Relaxed surfaces of PtCd (Pmma)

Miller indices refer to the conventional cell with roughly a = 4.7 Å, b = 3.0 Å, c = 4.9 Å. A slab's termination, or an adsorbate's site, needn't be the most stable one. Unless it was free, the lattice is the bulk crystal's, which may come from another functional.

A (001) slab (6 Cd and 6 Pt atoms), relaxed in r2SCAN:
12
Lattice="2.9647 0 0 0 4.7429 0 0 0 27.0128" pbc="T T F"
Cd 0 1.186 7.199
Pt 1.482 3.557 7.713
Pt 1.482 1.186 9.627
Cd 0 3.557 10.085
Cd 0 1.186 12.063
Pt 1.482 3.557 12.55
Pt 1.482 1.186 14.463
Cd 0 3.557 14.949
Cd 0 1.186 16.927
Pt 1.482 3.557 17.386
Pt 1.482 1.186 19.3
Cd 0 3.557 19.814

A (111) slab (14 Cd and 14 Pt atoms), relaxed in r2SCAN:
28
Lattice="5.5932 0 0 1.5714 5.4761 0 0 0 28.0225" pbc="T T F"
Cd 0.428 0.097 7.074
Cd 4.209 3.263 7.205
Pt 1.412 2.771 7.357
Pt 3.193 0.585 7.545
Pt 5.336 1.657 9.385
Cd 6.09 4.447 9.416
Cd 2.598 2.149 9.729
Pt 3.283 4.888 9.678
Pt 3.809 0.537 11.679
Cd 4.575 3.311 11.659
Cd 0.997 0.998 11.882
Pt 1.766 3.768 11.891
Cd 2.998 2.173 13.891
Pt 3.816 4.878 13.897
Pt 5.799 2.612 14.125
Cd 6.617 5.317 14.132
Cd 1.453 1.016 16.141
Pt 2.256 3.722 16.131
Pt 4.235 1.477 16.344
Cd 5.04 4.179 16.363
Pt 6.332 2.602 18.345
Cd 7.017 5.341 18.293
Pt 2.708 0.356 18.637
Cd 3.525 3.043 18.606
Pt 4.85 1.429 20.477
Pt 2.609 4.719 20.666
Cd 5.406 4.227 20.817
Cd 2.022 1.917 20.949

A (001) slab (4 Cd and 4 Pt atoms), relaxed in r2SCAN:
8
Lattice="2.9647 0 0 0 4.7429 0 0 0 22.1478" pbc="T T F"
Cd 0 1.186 7.202
Pt 1.482 3.557 7.718
Pt 1.482 1.186 9.636
Cd 0 3.557 10.078
Cd 0 1.186 12.07
Pt 1.482 3.557 12.511
Pt 1.482 1.186 14.43
Cd 0 3.557 14.946

A (001) slab with H added as an adsorbate (16 Cd, 1 H and 16 Pt atoms), relaxed in r2SCAN with the first 16 atoms held:
33
Lattice="5.9294 4.7429 0 -5.9294 4.7429 0 0 0 22.1478" pbc="T T F"
Cd 0 1.186 5.952
Cd -2.965 5.929 5.952
Cd 0 5.929 5.952
Cd 2.965 5.929 5.952
Pt -4.447 3.557 6.468
Pt -1.482 3.557 6.468
Pt 1.482 3.557 6.468
Pt 4.447 3.557 6.468
Pt -1.482 1.186 8.386
Pt 1.482 1.186 8.386
Pt -1.482 5.929 8.386
Pt 1.482 5.929 8.386
Cd -2.965 3.557 8.828
Cd 0 3.557 8.828
Cd 2.965 3.557 8.828
Cd 0 8.3 8.828
Cd -2.993 5.919 10.804
Cd 0 5.919 10.825
Cd 2.993 5.919 10.804
Cd 0 1.175 10.862
Pt -1.481 3.551 11.261
Pt 1.481 3.551 11.261
Pt -1.481 8.281 11.264
Pt 1.481 8.281 11.264
Pt -1.562 5.87 13.155
Pt 1.562 5.87 13.155
Pt -4.429 5.869 13.279
Pt 4.429 5.869 13.279
Cd -2.964 3.495 13.724
Cd 2.964 3.495 13.724
Cd 0 3.599 13.676
Cd 0 8.135 13.678
H 0 1.138 14.168

A (001) slab with H added as an adsorbate (16 Cd, 1 H and 16 Pt atoms), relaxed in r2SCAN with the first 16 atoms held:
33
Lattice="5.9294 4.7429 0 -5.9294 4.7429 0 0 0 22.1478" pbc="T T F"
Cd 0 1.186 5.952
Cd -2.965 5.929 5.952
Cd 0 5.929 5.952
Cd 2.965 5.929 5.952
Pt -4.447 3.557 6.468
Pt -1.482 3.557 6.468
Pt 1.482 3.557 6.468
Pt 4.447 3.557 6.468
Pt -1.482 1.186 8.386
Pt 1.482 1.186 8.386
Pt -1.482 5.929 8.386
Pt 1.482 5.929 8.386
Cd -2.965 3.557 8.828
Cd 0 3.557 8.828
Cd 2.965 3.557 8.828
Cd 0 8.3 8.828
Cd 0.002 1.274 10.835
Cd -2.966 6.017 10.835
Cd 0.003 6.008 10.848
Cd 2.961 6.008 10.848
Pt -1.499 3.678 11.237
Pt 1.482 3.666 11.227
Pt 4.463 3.678 11.237
Pt -4.447 3.625 11.263
Pt -1.459 1.638 13.205
Pt 1.482 1.631 13.202
Pt -1.506 6.381 13.205
Pt 1.482 6.415 13.32
Cd -0.015 4.022 13.644
Cd 2.98 4.022 13.644
Cd -2.958 4.043 13.699
Cd -0.007 8.786 13.699
H 1.482 5.845 14.794

A (001) slab with S added as an adsorbate (16 Cd, 16 Pt and 1 S atoms), relaxed in r2SCAN with the first 16 atoms held:
33
Lattice="5.9294 4.7429 0 -5.9294 4.7429 0 0 0 22.1478" pbc="T T F"
Cd 0 1.186 5.952
Cd -2.965 5.929 5.952
Cd 0 5.929 5.952
Cd 2.965 5.929 5.952
Pt -4.447 3.557 6.468
Pt -1.482 3.557 6.468
Pt 1.482 3.557 6.468
Pt 4.447 3.557 6.468
Pt -1.482 1.186 8.386
Pt 1.482 1.186 8.386
Pt -1.482 5.929 8.386
Pt 1.482 5.929 8.386
Cd -2.965 3.557 8.828
Cd 0 3.557 8.828
Cd 2.965 3.557 8.828
Cd 0 8.3 8.828
Cd -3.011 5.99 10.802
Cd 0 5.977 10.83
Cd 3.011 5.99 10.802
Cd 0 1.268 10.918
Pt -4.482 3.64 11.255
Pt -1.511 3.641 11.258
Pt 1.511 3.641 11.258
Pt 4.482 3.64 11.255
Pt -1.605 6.287 13.146
Pt 1.605 6.287 13.146
Pt -1.494 1.699 13.352
Pt 1.494 1.699 13.352
Cd -3.011 4.005 13.683
Cd 3.011 4.005 13.683
Cd 0 4.123 13.664
Cd 0 8.362 13.79
S 0 1.07 15.005

A (001) slab with S added as an adsorbate (16 Cd, 16 Pt and 1 S atoms), relaxed in r2SCAN with the first 16 atoms held:
33
Lattice="5.9294 4.7429 0 -5.9294 4.7429 0 0 0 22.1478" pbc="T T F"
Cd 0 1.186 5.952
Cd -2.965 5.929 5.952
Cd 0 5.929 5.952
Cd 2.965 5.929 5.952
Pt -4.447 3.557 6.468
Pt -1.482 3.557 6.468
Pt 1.482 3.557 6.468
Pt 4.447 3.557 6.468
Pt -1.482 1.186 8.386
Pt 1.482 1.186 8.386
Pt -1.482 5.929 8.386
Pt 1.482 5.929 8.386
Cd -2.965 3.557 8.828
Cd 0 3.557 8.828
Cd 2.965 3.557 8.828
Cd 0 8.3 8.828
Cd -2.983 5.929 10.794
Cd 0 5.929 10.797
Cd 2.983 5.929 10.794
Cd 0 1.186 10.896
Pt -1.47 3.554 11.284
Pt 1.47 3.554 11.284
Pt -1.47 8.304 11.284
Pt 1.47 8.304 11.284
Pt -1.508 5.929 13.144
Pt 1.508 5.929 13.144
Pt -4.33 5.929 13.295
Pt 4.33 5.929 13.295
Cd -2.965 3.557 13.702
Cd 2.965 3.557 13.702
Cd 0 3.691 13.746
Cd 0 8.166 13.746
S 0 1.186 14.963

A (001) slab (16 Cd and 16 Pt atoms), relaxed in r2SCAN with the first 16 atoms held:
32
Lattice="5.9294 4.7429 0 -5.9294 4.7429 0 0 0 22.1478" pbc="T T F"
Cd 0 1.186 5.952
Cd -2.965 5.929 5.952
Cd 0 5.929 5.952
Cd 2.965 5.929 5.952
Pt -4.447 3.557 6.468
Pt -1.482 3.557 6.468
Pt 1.482 3.557 6.468
Pt 4.447 3.557 6.468
Pt -1.482 1.186 8.386
Pt 1.482 1.186 8.386
Pt -1.482 5.929 8.386
Pt 1.482 5.929 8.386
Cd -2.965 3.557 8.828
Cd 0 3.557 8.828
Cd 2.965 3.557 8.828
Cd 0 8.3 8.828
Cd 0 1.259 10.837
Cd -2.963 6 10.836
Cd 0 5.998 10.836
Cd 2.963 6 10.836
Pt -4.45 3.65 11.245
Pt 4.45 3.65 11.245
Pt -1.485 3.65 11.25
Pt 1.485 3.65 11.25
Pt -1.479 1.558 13.2
Pt 1.479 1.558 13.2
Pt -1.484 6.301 13.199
Pt 1.484 6.301 13.199
Cd -2.962 3.95 13.683
Cd 2.962 3.95 13.683
Cd 0 3.953 13.681
Cd 0 8.685 13.685
